Relaxed point defects in Ti2Mo2C3 (C2/m)

Each is one defect in a periodic cell, named by the atoms that it adds and removes. Nearby atoms may have rearranged, and its site needn't be the most stable one. Unless it was free, the lattice is the bulk crystal's, which may come from another functional.

Se in place of one C atom (C29Mo20SeTi20), relaxed in r2SCAN:
70
Lattice="-3.9902 7.6135 -5.1631 -3.9902 -7.6135 -5.1631 -10.0712 0 0.0068" pbc="T T T"
Ti -14.378 0.002 -9.693
C -15.744 -1.55 -9.047
C -10.775 0.002 -9.047
C -15.744 1.554 -9.047
Mo -12.081 -1.523 -8.439
Mo -12.081 1.527 -8.44
Mo -6.836 0.002 -8.265
Mo -15.027 -4.561 -7.023
Mo -9.966 -3.033 -7.037
Mo -14.99 -1.54 -7.013
Mo -9.982 0.002 -7.033
Mo -14.99 1.544 -7.013
Mo -9.966 3.037 -7.037
Mo -15.027 4.565 -7.023
C -11.237 -4.517 -6.436
C -6.245 -3.038 -6.423
C -11.286 -1.518 -6.433
C -11.286 1.522 -6.433
C -6.246 3.042 -6.423
C -11.237 4.521 -6.436
C -6.204 0.002 -6.339
Ti -12.528 -5.962 -5.844
Ti -7.656 -4.545 -5.811
Ti -12.661 -3.029 -5.802
Ti -7.627 -1.52 -5.775
Ti -12.672 0.002 -5.819
Ti -7.627 1.524 -5.775
Ti -12.661 3.033 -5.802
Ti -7.656 4.549 -5.811
Ti -12.528 5.966 -5.844
Se -14.058 -7.612 -5.154
C -9.022 -6.079 -5.159
C -14.058 -4.567 -5.155
C -9.022 -3.021 -5.158
C -14.058 -1.531 -5.155
C -9.022 0.002 -5.158
C -14.058 1.535 -5.155
C -9.022 3.025 -5.158
C -14.058 4.571 -5.155
C -9.022 6.083 -5.159
Ti -5.516 -5.962 -4.473
Ti -10.388 -4.545 -4.506
Ti -5.383 -3.029 -4.514
Ti -10.417 -1.52 -4.542
Ti -5.372 0.002 -4.497
Ti -10.417 1.524 -4.542
Ti -5.383 3.033 -4.514
Ti -10.388 4.549 -4.506
Ti -5.516 5.966 -4.473
C -11.84 0.002 -3.978
C -6.807 -4.517 -3.88
C -11.799 -3.038 -3.894
C -6.759 -1.518 -3.884
C -6.759 1.522 -3.884
C -11.799 3.042 -3.894
C -6.807 4.521 -3.88
Mo -3.018 -4.561 -3.294
Mo -8.078 -3.034 -3.28
Mo -3.054 -1.54 -3.304
Mo -8.063 0.002 -3.283
Mo -3.054 1.544 -3.304
Mo -8.078 3.038 -3.28
Mo -3.018 4.565 -3.294
Mo -11.208 0.002 -2.051
Mo -5.963 -1.523 -1.877
Mo -5.963 1.527 -1.877
C -2.301 -1.55 -1.27
C -7.269 0.002 -1.27
C -2.301 1.554 -1.27
Ti -3.667 0.002 -0.624
